Relaxed structures from a DFT study of the C11b MoSi2(110) / 7.1 O atoms per nm² / C11b MoSi2(110) junction

They can include metastable forms and reference structures, such as a clean host or a free molecule. Learned potentials proposed many of the starting structures, and made any amorphous part.

The stack (38 Mo, 5 O and 76 Si atoms), relaxed in r2SCAN under constraints:
119
Lattice="9.0348 0 0 4.4962 7.8366 0 0 0 36" pbc="T T F"
Si 1.114 0.645 6.5
Si 5.632 0.645 6.5
Mo 3.383 1.959 6.5
Mo 7.9 1.959 6.5
Si 5.651 3.273 6.5
Si 10.169 3.273 6.5
Si 3.362 4.564 6.5
Si 7.88 4.564 6.5
Mo 5.631 5.877 6.5
Mo 10.148 5.877 6.5
Si 7.899 7.191 6.5
Si 12.417 7.191 6.5
Mo 0 0 8.764
Mo 4.517 0 8.764
Si 2.268 1.314 8.764
Si 6.786 1.314 8.764
Si 4.497 2.604 8.764
Si 9.014 2.604 8.764
Mo 2.248 3.918 8.764
Mo 6.765 3.918 8.764
Si 4.517 5.232 8.764
Si 9.034 5.232 8.764
Si 6.745 6.523 8.764
Si 11.262 6.523 8.764
Si 1.119 0.652 11.05
Si 5.654 0.655 11.046
Mo 3.38 1.967 11.016
Mo 7.901 1.966 10.97
Si 5.648 3.257 11.043
Si 10.164 3.266 11.024
Si 3.362 4.567 11.035
Si 7.884 4.562 11.025
Mo 5.63 5.875 11.008
Mo 10.157 5.872 11.012
Si 7.904 7.199 11.041
Si 12.397 7.197 11.061
Si 8.958 2.574 13.222
Mo 4.508 7.812 13.232
Mo 9.001 7.823 13.207
Si 4.559 2.557 13.326
Mo 11.274 3.91 13.275
Mo 6.741 3.957 13.263
Si 4.483 5.234 13.265
Si 9.025 5.199 13.285
Si 6.776 6.563 13.262
Si 2.249 1.311 13.362
Si 11.247 6.566 13.369
Si 6.8 1.275 13.612
Si 8.004 7.256 15.444
O 4.527 7.808 15.413
O 6.779 1.385 15.467
Mo 3.458 2.04 15.533
Si 5.865 2.97 15.545
Si 3.5 4.574 15.462
Si 7.778 4.689 15.499
Mo 10.048 5.73 15.536
Mo 5.567 6.104 15.494
O 9.039 2.354 15.643
Si 10.374 3.281 15.579
Si 8.188 1.129 16.44
O 12.335 7.665 17.441
Mo 4.368 0.044 17.722
Si 4.548 2.66 17.742
Mo 2.402 4.127 17.737
Si 4.645 5.234 17.744
Si 6.685 6.639 17.745
Si 11.062 6.668 17.662
Si 2.216 1.532 17.82
O 7.863 2.19 17.768
Mo 6.818 3.965 17.786
Si 8.979 5.275 17.805
Si 1.091 0.727 19.811
Si 5.692 0.761 19.855
Si 10.19 3.374 19.878
Mo 3.417 2.079 20.003
Mo 7.916 2.096 19.99
Si 5.652 3.346 19.997
Si 3.406 4.717 19.987
Si 7.954 4.681 19.999
Mo 5.675 5.957 20.022
Mo 10.212 6.012 19.988
Si 7.902 7.321 19.973
Si 12.473 7.324 20.06
Mo 4.558 0.113 22.246
Si 2.288 1.422 22.196
Si 6.818 1.423 22.195
Si 4.535 2.712 22.239
Si 9.063 2.715 22.199
Mo 6.804 4.03 22.245
Si 4.546 5.342 22.249
Si 9.075 5.342 22.229
Si 6.79 6.648 22.239
Si 11.303 6.646 22.243
Mo 9.075 0.113 22.273
Mo 11.317 4.032 22.252
Si 1.154 0.758 24.498
Si 5.672 0.758 24.498
Mo 3.423 2.072 24.498
Mo 7.94 2.072 24.498
Si 5.691 3.386 24.498
Si 10.209 3.386 24.498
Si 3.402 4.677 24.498
Si 7.92 4.677 24.498
Mo 5.671 5.991 24.498
Mo 10.188 5.991 24.498
Si 7.939 7.304 24.498
Si 12.457 7.304 24.498
Mo 4.557 0.113 26.762
Mo 9.075 0.113 26.762
Si 2.309 1.427 26.762
Si 6.826 1.427 26.762
Si 4.537 2.718 26.762
Si 9.054 2.718 26.762
Mo 6.806 4.031 26.762
Mo 11.323 4.031 26.762
Si 4.557 5.345 26.762
Si 9.074 5.345 26.762
Si 6.785 6.636 26.762
Si 11.303 6.636 26.762

The stack (42 Mo, 5 O and 84 Si atoms), relaxed in r2SCAN under constraints:
131
Lattice="9.0348 0 0 4.4962 7.8366 0 0 0 36" pbc="T T F"
Si 1.114 0.645 6.5
Si 5.632 0.645 6.5
Mo 3.383 1.959 6.5
Mo 7.9 1.959 6.5
Si 5.651 3.273 6.5
Si 10.169 3.273 6.5
Si 3.362 4.564 6.5
Si 7.88 4.564 6.5
Mo 5.631 5.877 6.5
Mo 10.148 5.877 6.5
Si 7.899 7.191 6.5
Si 12.417 7.191 6.5
Mo 0 0 8.764
Mo 4.517 0 8.764
Si 2.268 1.314 8.764
Si 6.786 1.314 8.764
Si 4.497 2.604 8.764
Si 9.014 2.604 8.764
Mo 2.248 3.918 8.764
Mo 6.765 3.918 8.764
Si 4.517 5.232 8.764
Si 9.034 5.232 8.764
Si 6.745 6.523 8.764
Si 11.262 6.523 8.764
Si 1.132 0.659 11.045
Si 5.641 0.655 11.013
Mo 3.384 1.967 10.979
Mo 7.912 1.974 11.006
Si 5.641 3.273 11.037
Si 7.889 4.57 11.032
Mo 5.625 5.869 11.004
Mo 10.149 5.869 11.004
Si 7.871 7.195 11.033
Si 12.415 7.19 11.04
Si 10.169 3.267 11.079
Si 3.357 4.555 11.061
Mo 9.02 7.824 13.171
Mo 13.502 7.815 13.206
Si 6.788 1.328 13.268
Si 4.479 2.571 13.264
Mo 6.755 3.934 13.262
Mo 11.262 3.925 13.293
Si 4.452 5.209 13.324
Si 9.006 5.224 13.316
Si 6.712 6.562 13.317
Si 11.26 6.553 13.267
Si 9.074 2.591 13.364
Si 2.253 1.278 13.579
O 2.517 1.104 15.356
Si 5.696 3.294 15.448
Si 12.381 7.359 15.403
Si 5.545 0.895 15.503
Mo 7.853 2.02 15.512
Si 7.953 4.594 15.525
Mo 5.52 5.778 15.534
Mo 9.989 6.246 15.475
O 2.539 3.448 15.621
Si 7.67 7.328 15.551
Si 3.064 4.996 15.904
O 9.578 1.676 16.591
Si 2.036 2.295 16.693
Mo 8.9 0.065 17.712
Mo 6.723 4.107 17.71
Si 9.215 4.978 17.66
Si 6.646 6.694 17.712
Mo 4.458 0.125 17.784
Si 6.668 1.544 17.796
O 3.189 1.856 17.764
Si 4.432 5.36 17.806
Si 11.178 6.7 17.752
O 10.284 3.545 17.865
Si 10.152 3.35 19.638
Si 1.046 0.794 19.879
Si 5.575 3.344 19.867
Si 3.269 4.627 19.946
Si 7.897 4.613 19.884
Si 5.61 0.767 19.962
Mo 3.339 2.005 19.964
Mo 7.831 2.052 20.026
Mo 5.542 5.96 19.965
Mo 10.076 6.011 20.001
Si 7.804 7.237 19.952
Si 12.347 7.288 19.956
Mo 4.462 0.096 22.222
Mo 8.997 0.09 22.217
Si 2.213 1.412 22.155
Si 6.739 1.415 22.189
Si 4.454 2.704 22.176
Si 8.986 2.711 22.18
Mo 6.711 4.02 22.221
Mo 11.241 4.013 22.243
Si 4.456 5.313 22.189
Si 8.979 5.309 22.187
Si 6.698 6.614 22.201
Si 11.216 6.615 22.209
Si 3.315 4.653 24.443
Si 7.836 4.658 24.449
Si 1.076 0.744 24.451
Si 5.588 0.743 24.452
Mo 3.338 2.048 24.485
Mo 7.857 2.052 24.476
Si 5.599 3.363 24.452
Si 10.117 3.362 24.46
Mo 5.581 5.972 24.48
Mo 10.098 5.974 24.485
Si 7.845 7.283 24.451
Si 12.366 7.283 24.457
Mo 4.469 0.091 26.726
Mo 8.986 0.091 26.726
Si 2.22 1.405 26.726
Si 6.737 1.405 26.726
Si 4.448 2.696 26.726
Si 8.966 2.696 26.726
Mo 6.717 4.01 26.726
Mo 11.234 4.01 26.726
Si 4.468 5.323 26.726
Si 8.985 5.323 26.726
Si 6.697 6.614 26.726
Si 11.214 6.614 26.726
Si 1.066 0.737 28.989
Si 5.583 0.737 28.989
Mo 3.334 2.05 28.989
Mo 7.852 2.05 28.989
Si 5.603 3.364 28.989
Si 10.12 3.364 28.989
Si 3.314 4.655 28.989
Si 7.831 4.655 28.989
Mo 5.582 5.969 28.989
Mo 10.1 5.969 28.989
Si 7.851 7.283 28.989
Si 12.368 7.283 28.989

The stack (39 Mo, 5 O and 78 Si atoms), relaxed in r2SCAN under constraints:
122
Lattice="9.0348 0 0 4.4962 7.8366 0 0 0 36" pbc="T T F"
Si 1.114 0.645 6.5
Si 5.632 0.645 6.5
Mo 3.383 1.959 6.5
Mo 7.9 1.959 6.5
Si 5.651 3.273 6.5
Si 10.169 3.273 6.5
Si 3.362 4.564 6.5
Si 7.88 4.564 6.5
Mo 5.631 5.877 6.5
Mo 10.148 5.877 6.5
Si 7.899 7.191 6.5
Si 12.417 7.191 6.5
Mo 0 0 8.764
Mo 4.517 0 8.764
Si 2.268 1.314 8.764
Si 6.786 1.314 8.764
Si 4.497 2.604 8.764
Si 9.014 2.604 8.764
Mo 2.248 3.918 8.764
Mo 6.765 3.918 8.764
Si 4.517 5.232 8.764
Si 9.034 5.232 8.764
Si 6.745 6.523 8.764
Si 11.262 6.523 8.764
Si 5.6 0.634 11.021
Si 1.127 0.654 11.031
Mo 3.385 1.961 11.029
Mo 7.903 1.961 10.992
Si 5.619 3.273 11.029
Si 10.207 3.284 11.026
Si 7.89 4.576 11.008
Mo 5.62 5.887 11.032
Mo 10.161 5.876 11.022
Si 7.905 7.194 11.023
Si 12.408 7.18 11.036
Si 3.375 4.564 11.096
Si 6.756 1.261 13.107
Si 9.052 2.59 13.122
Mo 9.011 0.033 13.229
Mo 6.783 3.903 13.19
Si 6.736 6.544 13.167
Mo 4.509 0.002 13.282
Mo 11.267 3.893 13.329
Si 9.098 5.198 13.289
Si 2.247 1.289 13.406
Si 4.511 2.581 13.432
Si 11.264 6.53 13.431
Si 4.483 5.292 13.45
Si 7.386 2.702 15.188
Si 7.675 5.469 15.255
Si 1.543 0.248 15.568
Mo 10.07 5.898 15.625
O 13.419 7.788 15.65
Si 5.229 0.478 15.697
Mo 3.266 1.955 15.664
Si 10.346 3.474 15.675
Mo 4.646 4.136 15.734
O 6.666 1.41 15.925
O 8.876 2.618 15.891
Si 12.53 6.311 15.875
O 6.582 6.543 16.017
O 6.772 4.049 16.087
Si 2.139 1.293 17.908
Si 8.906 5.264 17.926
Si 6.704 1.368 17.985
Si 4.432 2.572 17.958
Mo 11.194 3.952 17.986
Si 4.393 5.327 18.015
Si 6.673 6.559 17.997
Si 11.135 6.603 17.957
Mo 4.441 0.038 18.071
Mo 8.91 0.06 18.114
Si 8.889 2.644 18.057
Mo 6.638 3.961 18.164
Si 5.526 0.68 20.244
Si 10.077 3.307 20.235
Si 3.255 4.594 20.244
Si 1.004 0.684 20.27
Mo 3.27 1.99 20.278
Mo 7.788 1.997 20.336
Si 5.515 3.288 20.299
Si 7.776 4.607 20.284
Mo 5.505 5.911 20.302
Mo 10.042 5.9 20.276
Si 7.786 7.223 20.269
Si 12.296 7.229 20.281
Mo 4.405 0.032 22.55
Si 2.152 1.346 22.524
Si 6.668 1.346 22.538
Si 4.381 2.638 22.527
Si 8.906 2.643 22.528
Si 4.398 5.263 22.529
Si 8.921 5.264 22.525
Si 6.636 6.559 22.537
Si 11.152 6.556 22.524
Mo 8.924 0.03 22.561
Mo 6.649 3.958 22.567
Mo 11.169 3.951 22.552
Si 1.001 0.679 24.802
Si 5.518 0.679 24.802
Mo 3.269 1.993 24.802
Mo 7.787 1.993 24.802
Si 5.538 3.307 24.802
Si 10.055 3.307 24.802
Si 3.249 4.597 24.802
Si 7.766 4.597 24.802
Mo 5.517 5.911 24.802
Mo 10.035 5.911 24.802
Si 7.786 7.225 24.802
Si 12.303 7.225 24.802
Mo 4.404 0.034 27.066
Mo 8.921 0.034 27.066
Si 2.155 1.348 27.066
Si 6.672 1.348 27.066
Si 4.384 2.638 27.066
Si 8.901 2.638 27.066
Mo 6.652 3.952 27.066
Mo 11.169 3.952 27.066
Si 4.403 5.266 27.066
Si 8.921 5.266 27.066
Si 6.632 6.557 27.066
Si 11.149 6.557 27.066

The stack (39 Mo, 5 O and 78 Si atoms), relaxed in r2SCAN under constraints:
122
Lattice="9.0348 0 0 4.4962 7.8366 0 0 0 36" pbc="T T F"
Si 1.114 0.645 6.5
Si 5.632 0.645 6.5
Mo 3.383 1.959 6.5
Mo 7.9 1.959 6.5
Si 5.651 3.273 6.5
Si 10.169 3.273 6.5
Si 3.362 4.564 6.5
Si 7.88 4.564 6.5
Mo 5.631 5.877 6.5
Mo 10.148 5.877 6.5
Si 7.899 7.191 6.5
Si 12.417 7.191 6.5
Mo 0 0 8.764
Mo 4.517 0 8.764
Si 2.268 1.314 8.764
Si 6.786 1.314 8.764
Si 4.497 2.604 8.764
Si 9.014 2.604 8.764
Mo 2.248 3.918 8.764
Mo 6.765 3.918 8.764
Si 4.517 5.232 8.764
Si 9.034 5.232 8.764
Si 6.745 6.523 8.764
Si 11.262 6.523 8.764
Si 1.138 0.657 10.989
Mo 3.399 1.957 11.021
Mo 7.894 1.966 10.966
Si 5.623 3.259 11.034
Si 10.198 3.287 11.049
Si 7.894 4.579 11.043
Mo 5.626 5.868 10.998
Mo 10.145 5.875 11.042
Si 12.385 7.177 11.001
Si 5.631 0.642 11.065
Si 3.369 4.563 11.086
Si 7.911 7.184 11.053
Mo 0.019 0.034 13.108
Si 8.992 2.619 13.137
Mo 6.737 3.919 13.179
Si 6.744 6.523 13.203
Si 2.269 1.301 13.301
Si 6.844 1.333 13.319
Si 4.507 5.314 13.331
Si 4.523 2.548 13.443
Mo 2.272 3.915 13.351
Si 11.259 6.589 13.371
Mo 8.982 7.818 13.376
Si 9.016 5.177 13.512
O 6.77 3.92 15.232
Si 0.869 0.915 15.307
Si 12.702 6.465 15.407
O 6.87 1.418 15.508
Mo 4.787 4.176 15.631
Si 8.015 7.014 15.65
Mo 3.262 1.822 15.683
O 9.034 2.514 15.692
Si 10.483 3.542 15.738
Mo 10.24 5.951 15.697
Si 5.468 0.584 15.778
O 6.592 6.355 16.135
Si 7.432 2.81 16.224
O 13.439 7.765 16.249
Si 4.509 2.546 17.941
Si 8.963 5.154 17.905
Si 6.688 6.412 17.889
Si 2.22 1.192 17.991
Si 11.286 6.451 18.01
Mo 2.248 3.85 18.084
Si 4.501 5.194 18.056
Mo 9.026 7.802 18.055
Si 6.772 1.202 18.325
Mo 6.75 3.777 18.286
Mo 13.491 7.8 18.34
Si 9.044 2.531 18.361
Si 3.359 4.493 20.323
Si 7.87 7.11 20.304
Si 1.128 0.577 20.416
Si 5.583 0.564 20.4
Mo 3.362 1.881 20.396
Si 5.604 3.187 20.404
Si 10.185 3.225 20.405
Si 7.872 4.514 20.39
Mo 5.602 5.8 20.424
Mo 10.124 5.807 20.376
Si 12.375 7.096 20.42
Mo 7.876 1.89 20.488
Si 2.25 1.239 22.639
Si 4.474 2.535 22.643
Si 4.494 5.159 22.632
Si 9.009 5.162 22.635
Si 11.239 6.445 22.64
Si 6.729 6.453 22.636
Si 6.753 1.234 22.673
Si 9.006 2.54 22.672
Mo 2.229 3.85 22.675
Mo 6.745 3.847 22.687
Mo 4.475 7.764 22.692
Mo 8.988 7.76 22.67
Si 1.093 0.574 24.922
Si 5.61 0.574 24.922
Mo 3.361 1.888 24.922
Mo 7.879 1.888 24.922
Si 5.63 3.202 24.922
Si 10.147 3.202 24.922
Si 3.341 4.492 24.922
Si 7.858 4.492 24.922
Mo 5.609 5.806 24.922
Mo 10.127 5.806 24.922
Si 7.878 7.12 24.922
Si 12.395 7.12 24.922
Si 2.247 1.243 27.186
Si 6.764 1.243 27.186
Si 4.475 2.533 27.186
Si 8.993 2.533 27.186
Mo 2.227 3.847 27.186
Mo 6.744 3.847 27.186
Si 4.495 5.161 27.186
Si 9.012 5.161 27.186
Si 6.724 6.452 27.186
Si 11.241 6.452 27.186
Mo 4.475 7.765 27.186
Mo 8.992 7.765 27.186

The stack (38 Mo, 5 O and 76 Si atoms), relaxed in r2SCAN under constraints:
119
Lattice="9.0348 0 0 4.4962 7.8366 0 0 0 36" pbc="T T F"
Si 1.114 0.645 6.5
Si 5.632 0.645 6.5
Mo 3.383 1.959 6.5
Mo 7.9 1.959 6.5
Si 5.651 3.273 6.5
Si 10.169 3.273 6.5
Si 3.362 4.564 6.5
Si 7.88 4.564 6.5
Mo 5.631 5.877 6.5
Mo 10.148 5.877 6.5
Si 7.899 7.191 6.5
Si 12.417 7.191 6.5
Mo 0 0 8.764
Mo 4.517 0 8.764
Si 2.268 1.314 8.764
Si 6.786 1.314 8.764
Si 4.497 2.604 8.764
Si 9.014 2.604 8.764
Mo 2.248 3.918 8.764
Mo 6.765 3.918 8.764
Si 4.517 5.232 8.764
Si 9.034 5.232 8.764
Si 6.745 6.523 8.764
Si 11.262 6.523 8.764
Si 5.652 0.659 11.048
Mo 3.377 1.966 11.003
Mo 7.906 1.96 10.981
Si 5.642 3.255 11.042
Si 10.155 3.259 11.038
Si 3.366 4.563 11.027
Si 7.883 4.564 11.02
Mo 5.623 5.88 11.002
Mo 10.157 5.875 11.008
Si 7.898 7.2 11.039
Si 1.121 0.652 11.051
Si 12.408 7.195 11.074
Mo 4.497 0 13.201
Mo 6.741 3.957 13.224
Si 4.56 2.56 13.342
Si 8.969 2.575 13.282
Mo 11.243 3.908 13.258
Si 4.469 5.184 13.274
Si 9.012 5.235 13.27
Si 6.771 6.551 13.263
Si 11.241 6.577 13.346
Mo 4.501 7.789 13.263
Si 2.24 1.291 13.36
Si 6.816 1.296 13.588
O 6.949 1.491 15.36
Si 10.131 3.304 15.419
Mo 5.619 5.906 15.442
Si 7.826 7.326 15.43
Mo 3.387 2.054 15.515
Si 3.31 4.64 15.515
Si 7.844 4.645 15.474
Mo 10.061 5.847 15.512
O 13.385 7.637 15.462
Si 5.88 2.923 15.566
Si 7.735 0.239 16.533
O 10.738 7.458 16.634
Si 8.765 2.941 17.329
O 8.237 1.393 17.605
Si 4.616 2.541 17.701
Mo 2.184 3.724 17.692
Si 4.335 5.274 17.676
Si 6.706 6.678 17.723
Mo 9.015 7.802 17.714
Si 2.36 1.241 17.776
Mo 6.654 4.192 17.75
Si 9.046 5.306 17.822
O 12.712 6.886 17.87
Si 12.448 7.06 19.647
Si 5.738 0.537 19.861
Mo 7.926 1.87 19.932
Si 5.671 3.17 19.909
Si 10.152 3.155 19.901
Si 3.376 4.508 19.909
Si 1.144 0.517 19.961
Mo 3.419 1.88 19.964
Si 7.925 4.5 19.959
Mo 10.167 5.761 20.02
Si 7.949 7.111 19.958
Mo 5.685 5.77 20.055
Si 6.834 1.213 22.146
Si 2.306 1.22 22.188
Si 4.553 2.516 22.194
Si 9.057 2.502 22.164
Mo 2.289 3.816 22.222
Mo 6.814 3.815 22.222
Si 4.536 5.141 22.193
Si 9.079 5.136 22.185
Si 6.802 6.438 22.213
Si 11.328 6.442 22.181
Mo 4.545 7.749 22.246
Mo 9.072 7.757 22.219
Si 1.162 0.552 24.462
Si 5.679 0.552 24.462
Mo 3.43 1.866 24.462
Mo 7.948 1.866 24.462
Si 5.699 3.179 24.462
Si 10.216 3.179 24.462
Si 3.41 4.47 24.462
Si 7.927 4.47 24.462
Mo 5.678 5.784 24.462
Mo 10.196 5.784 24.462
Si 7.947 7.098 24.462
Si 12.464 7.098 24.462
Si 2.316 1.22 26.726
Si 6.833 1.22 26.726
Si 4.544 2.511 26.726
Si 9.062 2.511 26.726
Mo 2.296 3.825 26.726
Mo 6.813 3.825 26.726
Si 4.564 5.138 26.726
Si 9.081 5.138 26.726
Si 6.793 6.429 26.726
Si 11.31 6.429 26.726
Mo 4.544 7.743 26.726
Mo 9.061 7.743 26.726

The stack (43 Mo, 5 O and 86 Si atoms), relaxed in r2SCAN under constraints:
134
Lattice="9.0348 0 0 4.4962 7.8366 0 0 0 36" pbc="T T F"
Si 1.114 0.645 6.5
Si 5.632 0.645 6.5
Mo 3.383 1.959 6.5
Mo 7.9 1.959 6.5
Si 5.651 3.273 6.5
Si 10.169 3.273 6.5
Si 3.362 4.564 6.5
Si 7.88 4.564 6.5
Mo 5.631 5.877 6.5
Mo 10.148 5.877 6.5
Si 7.899 7.191 6.5
Si 12.417 7.191 6.5
Mo 0 0 8.764
Mo 4.517 0 8.764
Si 2.268 1.314 8.764
Si 6.786 1.314 8.764
Si 4.497 2.604 8.764
Si 9.014 2.604 8.764
Mo 2.248 3.918 8.764
Mo 6.765 3.918 8.764
Si 4.517 5.232 8.764
Si 9.034 5.232 8.764
Si 6.745 6.523 8.764
Si 11.262 6.523 8.764
Si 5.648 0.649 11.02
Si 1.092 0.657 10.993
Mo 3.374 1.958 11.013
Mo 7.892 1.969 10.994
Si 5.646 3.281 11.042
Si 7.889 4.574 11.05
Mo 5.629 5.873 10.997
Mo 10.152 5.868 11.009
Si 7.891 7.172 11.023
Si 10.167 3.269 11.052
Si 3.367 4.561 11.077
Si 12.414 7.186 11.054
Si 2.302 1.125 13.172
Mo 9.036 7.787 13.194
Mo 13.523 7.832 13.207
Si 6.8 1.319 13.323
Si 8.954 2.63 13.28
Mo 6.78 3.953 13.266
Mo 11.296 3.973 13.277
Si 4.51 5.19 13.349
Si 6.703 6.518 13.318
Si 11.295 6.524 13.326
Si 4.576 2.564 13.368
Si 9.061 5.222 13.357
O 2.12 2.173 14.526
O 4.695 2.295 15.224
Si 7.86 7.13 15.403
Si 5.706 0.788 15.539
Mo 7.895 2.028 15.564
Si 5.886 3.45 15.649
Si 8.072 4.573 15.623
Mo 5.618 5.854 15.606
Mo 10.138 6.102 15.636
Si 12.549 7.324 15.554
Si 3.24 4.819 15.653
Si 2.203 1.982 16.098
O 3.062 0.683 16.404
O 3.045 3.258 16.567
O 9.773 1.924 16.811
Mo 8.962 0.163 17.943
Si 6.737 1.525 17.866
Si 4.456 5.483 17.943
Si 9.006 5.484 17.89
Mo 4.545 0.217 17.97
Mo 6.75 4.076 17.959
Si 6.658 6.661 17.971
Si 11.242 6.804 17.964
Si 9.065 3.013 18.125
Si 4.511 2.845 18.225
Mo 11.25 4.347 18.172
Si 1.117 0.897 20.128
Si 5.61 0.902 20.197
Mo 7.886 2.222 20.237
Si 7.868 4.835 20.221
Si 7.839 7.481 20.17
Si 12.401 7.465 20.191
Mo 3.371 2.228 20.306
Si 5.648 3.53 20.294
Si 10.18 3.511 20.266
Si 3.334 4.87 20.281
Mo 5.608 6.111 20.265
Mo 10.078 6.179 20.276
Mo 4.49 0.262 22.519
Mo 9.011 0.257 22.507
Si 2.231 1.56 22.505
Si 6.76 1.564 22.493
Si 4.47 2.859 22.497
Si 8.993 2.859 22.483
Mo 6.748 4.172 22.525
Mo 11.257 4.181 22.534
Si 4.49 5.492 22.513
Si 9.001 5.494 22.497
Si 6.728 6.786 22.474
Si 11.235 6.788 22.482
Si 1.09 0.902 24.756
Si 5.608 0.904 24.757
Mo 3.355 2.217 24.78
Mo 7.874 2.215 24.779
Si 5.623 3.527 24.759
Si 10.136 3.526 24.764
Si 3.341 4.825 24.768
Si 7.86 4.824 24.762
Mo 5.607 6.135 24.78
Mo 10.122 6.135 24.778
Si 7.869 7.447 24.756
Si 12.389 7.447 24.751
Mo 4.492 0.257 27.029
Mo 9.009 0.257 27.029
Si 2.243 1.571 27.029
Si 6.761 1.571 27.029
Si 4.472 2.861 27.029
Si 8.989 2.861 27.029
Mo 6.74 4.175 27.029
Mo 11.258 4.175 27.029
Si 4.491 5.489 27.029
Si 9.009 5.489 27.029
Si 6.72 6.78 27.029
Si 11.237 6.78 27.029
Si 1.089 0.902 29.293
Si 5.606 0.902 29.293
Mo 3.357 2.216 29.293
Mo 7.875 2.216 29.293
Si 5.626 3.53 29.293
Si 10.143 3.53 29.293
Si 3.337 4.821 29.293
Si 7.854 4.821 29.293
Mo 5.605 6.134 29.293
Mo 10.123 6.134 29.293
Si 7.874 7.448 29.293
Si 12.391 7.448 29.293

One of the parted halves (16 Mo and 32 Si atoms), relaxed in r2SCAN with the first 24 atoms held:
48
Lattice="9.0348 0 0 4.4962 7.8366 0 0 0 36" pbc="T T F"
Si 1.114 0.645 6.5
Si 5.632 0.645 6.5
Mo 3.383 1.959 6.5
Mo 7.9 1.959 6.5
Si 5.651 3.273 6.5
Si 10.169 3.273 6.5
Si 3.362 4.564 6.5
Si 7.88 4.564 6.5
Mo 5.631 5.877 6.5
Mo 10.148 5.877 6.5
Si 7.899 7.191 6.5
Si 12.417 7.191 6.5
Mo 0 0 8.764
Mo 4.517 0 8.764
Si 2.268 1.314 8.764
Si 6.786 1.314 8.764
Si 4.497 2.604 8.764
Si 9.014 2.604 8.764
Mo 2.248 3.918 8.764
Mo 6.765 3.918 8.764
Si 4.517 5.232 8.764
Si 9.034 5.232 8.764
Si 6.745 6.523 8.764
Si 11.262 6.523 8.764
Si 5.63 0.645 11.05
Mo 3.382 1.959 11.005
Mo 7.9 1.96 11.004
Mo 5.631 5.878 11.004
Mo 10.148 5.878 11.004
Si 12.418 7.193 11.05
Si 1.112 0.645 11.05
Si 5.652 3.274 11.05
Si 10.17 3.274 11.05
Si 3.361 4.563 11.05
Si 7.878 4.563 11.05
Si 7.9 7.192 11.05
Mo 4.517 0 13.197
Mo 9.034 0.001 13.197
Mo 6.765 3.919 13.197
Mo 11.282 3.92 13.197
Si 2.283 1.323 13.287
Si 6.799 1.323 13.284
Si 4.482 2.597 13.286
Si 9 2.597 13.286
Si 4.53 5.241 13.285
Si 9.048 5.241 13.285
Si 6.73 6.515 13.286
Si 11.248 6.516 13.285

One of the parted halves (27 Mo, 5 O and 54 Si atoms), relaxed in r2SCAN with the first 24 atoms held:
86
Lattice="9.0348 0 0 4.4962 7.8366 0 0 0 36" pbc="T T F"
Mo 4.492 0.257 27.029
Mo 9.009 0.257 27.029
Si 2.243 1.571 27.029
Si 6.761 1.571 27.029
Si 4.472 2.861 27.029
Si 8.989 2.861 27.029
Mo 6.74 4.175 27.029
Mo 11.258 4.175 27.029
Si 4.491 5.489 27.029
Si 9.009 5.489 27.029
Si 6.72 6.78 27.029
Si 11.237 6.78 27.029
Si 1.089 0.902 29.293
Si 5.606 0.902 29.293
Mo 3.357 2.216 29.293
Mo 7.875 2.216 29.293
Si 5.626 3.53 29.293
Si 10.143 3.53 29.293
Si 3.337 4.821 29.293
Si 7.854 4.821 29.293
Mo 5.605 6.134 29.293
Mo 10.123 6.134 29.293
Si 7.874 7.448 29.293
Si 12.391 7.448 29.293
O 9.351 2.31 14.614
O 4.663 0.102 14.654
O 2.86 3.22 14.983
O 2.128 0.566 15.138
Si 1.696 2.145 15.398
Si 5.869 3.83 15.573
Mo 7.697 2.264 15.675
Si 7.865 5.076 15.692
Si 5.677 0.853 15.84
Si 3.175 4.683 15.848
Mo 5.461 6.185 15.8
Mo 10.126 6.185 15.83
Si 12.317 7.459 15.771
Si 7.911 7.599 15.822
O 1.432 2.332 17.056
Si 8.925 2.886 17.875
Si 9.015 5.431 17.943
Mo 4.529 0.224 18.004
Mo 8.951 0.268 17.988
Si 6.708 1.604 18.004
Mo 6.679 4.2 17.963
Si 4.444 5.491 17.983
Si 6.684 6.819 17.974
Si 11.248 6.785 17.982
Si 4.376 2.807 18.08
Mo 11.264 4.204 18.102
Si 1.104 0.905 20.216
Mo 7.871 2.24 20.23
Si 5.605 3.531 20.236
Si 10.139 3.484 20.211
Si 7.854 4.831 20.215
Si 7.846 7.477 20.206
Si 12.4 7.465 20.195
Si 5.603 0.91 20.262
Mo 3.372 2.218 20.324
Si 3.34 4.826 20.251
Mo 5.607 6.132 20.267
Mo 10.115 6.138 20.254
Mo 4.495 0.252 22.526
Mo 9.008 0.261 22.509
Si 2.233 1.567 22.515
Si 6.762 1.571 22.493
Si 4.469 2.863 22.494
Si 8.993 2.867 22.487
Mo 6.744 4.175 22.514
Mo 11.251 4.18 22.523
Si 4.486 5.491 22.501
Si 9.006 5.489 22.486
Si 6.726 6.783 22.49
Si 11.239 6.781 22.488
Si 1.089 0.903 24.761
Si 5.609 0.904 24.758
Mo 3.356 2.217 24.78
Mo 7.873 2.215 24.777
Si 5.622 3.528 24.759
Si 10.137 3.528 24.762
Si 3.338 4.822 24.76
Si 7.857 4.823 24.757
Mo 5.604 6.135 24.777
Mo 10.121 6.133 24.778
Si 7.869 7.445 24.762
Si 12.386 7.446 24.76
